Relaxed surfaces of Ti3Ca2N5 (R-3m)

Miller indices refer to the conventional cell with roughly a = 3.1 Å, c = 40.2 Å. A slab's termination, or an adsorbate's site, needn't be the most stable one. Unless it was free, the lattice is the bulk crystal's, which may come from another functional.

A (1 0 -1 10) slab (10 Ca, 25 N and 15 Ti atoms), relaxed in r2SCAN:
50
Lattice="3.09 0 0 0 16.063 0 0 0 24.309" pbc="T T F"
Ca 1.545 1.709 7.457
Ca 1.545 11.248 7.513
N 0 3.727 7.587
N 0 13.157 7.6
N 0 6.579 7.843
N 0 15.991 7.797
Ti 1.545 5.004 7.86
N 0 9.398 7.87
Ti 1.545 14.493 7.856
Ti 1.545 8.049 8.021
Ti 0 0.058 9.841
N 1.545 5.072 9.797
N 1.545 14.603 9.764
Ca 0 3.206 9.912
Ca 0 12.731 9.929
N 1.545 1.419 9.969
Ti 0 6.507 9.997
N 1.545 8.021 9.971
Ti 0 9.597 10.021
N 1.545 10.938 10.041
N 0 0.073 12.015
N 0 6.57 12.01
Ti 1.545 8.017 12.108
Ca 1.545 14.318 12.117
Ti 1.545 1.486 12.154
Ca 1.545 4.717 12.192
N 0 9.518 12.154
Ti 1.545 11.018 12.201
N 0 2.899 12.294
N 0 12.466 12.299
N 1.545 1.553 14.34
N 1.545 8.097 14.268
Ti 0 9.438 14.288
N 1.545 11.014 14.338
Ti 0 12.528 14.312
Ca 0 6.304 14.38
Ca 0 15.829 14.397
Ti 0 2.914 14.468
N 1.545 4.432 14.545
N 1.545 13.963 14.512
Ti 1.545 10.986 16.288
N 0 9.638 16.439
Ti 1.545 14.031 16.449
N 0 3.044 16.512
Ti 1.545 4.542 16.453
N 0 12.457 16.466
N 0 5.878 16.709
N 0 15.309 16.722
Ca 1.545 7.787 16.796
Ca 1.545 1.263 16.852

A (10-17) slab (20 Ca, 50 N and 30 Ti atoms), relaxed in r2SCAN with the first 40 atoms held:
100
Lattice="6.18 0 0 -1.545 14.7459 0 0 0 27.1413" pbc="T T F"
Ti 1.545 3.041 11.328
Ti 4.635 3.041 11.328
N 0 4.54 11.612
N 3.09 4.54 11.612
Ti 1.545 6.039 11.895
Ti 4.635 6.039 11.895
N 0 7.4 12.244
N 3.09 7.4 12.244
Ca 1.545 9.262 12.359
Ca 4.635 9.262 12.359
N 0 11.08 12.493
N 3.09 11.08 12.493
Ti 1.545 12.48 12.824
Ti 4.635 12.48 12.824
N 0 13.879 13.154
N 3.09 13.879 13.154
Ca 0 0.952 13.289
Ca 3.09 0.952 13.289
N 1.545 2.813 13.403
N 4.635 2.813 13.403
Ti 0 4.174 13.752
Ti 3.09 4.174 13.752
N 1.545 5.673 14.036
N 4.635 5.673 14.036
Ti 0 7.173 14.32
Ti 3.09 7.173 14.32
N 1.545 8.533 14.668
N 4.635 8.533 14.668
Ca 0 10.395 14.783
Ca 3.09 10.395 14.783
N 1.545 12.213 14.918
N 4.635 12.213 14.918
Ti 0 13.613 15.248
Ti 3.09 13.613 15.248
N 0 0.266 15.579
N 3.09 0.266 15.579
Ca 1.545 2.085 15.713
Ca 4.635 2.085 15.713
N 0 3.946 15.828
N 3.09 3.946 15.828
Ca 1.545 7.557 6.935
N 0.063 9.033 7.618
N 3.028 9.03 7.622
Ti 4.632 10.141 8.103
Ti 1.545 10.275 8.168
Ca 4.635 13.415 8.216
Ca 1.547 13.45 8.219
N 0.001 11.69 8.339
N 3.091 11.688 8.334
N 1.546 0.639 8.603
N 4.635 0.646 8.597
Ti 0.004 1.848 9.045
Ti 3.085 1.855 9.048
N 1.546 3.408 9.259
N 4.634 3.43 9.255
N 1.545 6.201 9.611
Ti -0.009 4.839 9.671
Ti 3.1 4.842 9.671
N 4.634 6.165 9.815
Ca -0.02 8.015 9.775
Ca 3.109 8.016 9.777
N 4.635 9.908 10.012
N 1.543 9.945 10.059
Ti -0.002 11.413 10.368
Ti 3.093 11.416 10.373
N 4.633 12.746 10.693
N 1.547 12.751 10.695
Ca -0.001 14.52 10.842
Ca 3.091 14.524 10.839
N 0 1.636 10.969
N 3.09 1.637 10.97
Ti 1.545 5.246 16.101
Ti 4.638 5.25 16.112
N 0 6.801 16.424
N 3.092 6.789 16.42
Ti 1.541 8.299 16.664
Ti 4.642 8.304 16.662
N 0.002 9.702 17.106
N 3.094 9.675 17.066
N 0.012 13.452 17.32
Ca 1.519 11.639 17.351
Ca 4.673 11.644 17.354
Ti -0.003 0.111 17.535
Ti 3.061 0.095 17.529
N 3.097 13.389 17.643
N 1.556 1.389 17.989
N 4.655 1.42 17.953
N 1.554 5.078 18.246
Ca 0.006 3.25 18.321
Ca 3.098 3.229 18.323
N 4.632 5.077 18.251
Ti 3.092 6.409 18.329
Ti 0.002 6.463 18.34
N 1.541 7.821 18.745
N 4.643 7.821 18.741
Ti 3.092 9.313 18.963
Ti 0.003 9.447 19.033
N 1.61 10.517 19.497
N 4.576 10.516 19.499
Ca 3.092 12.128 20.044
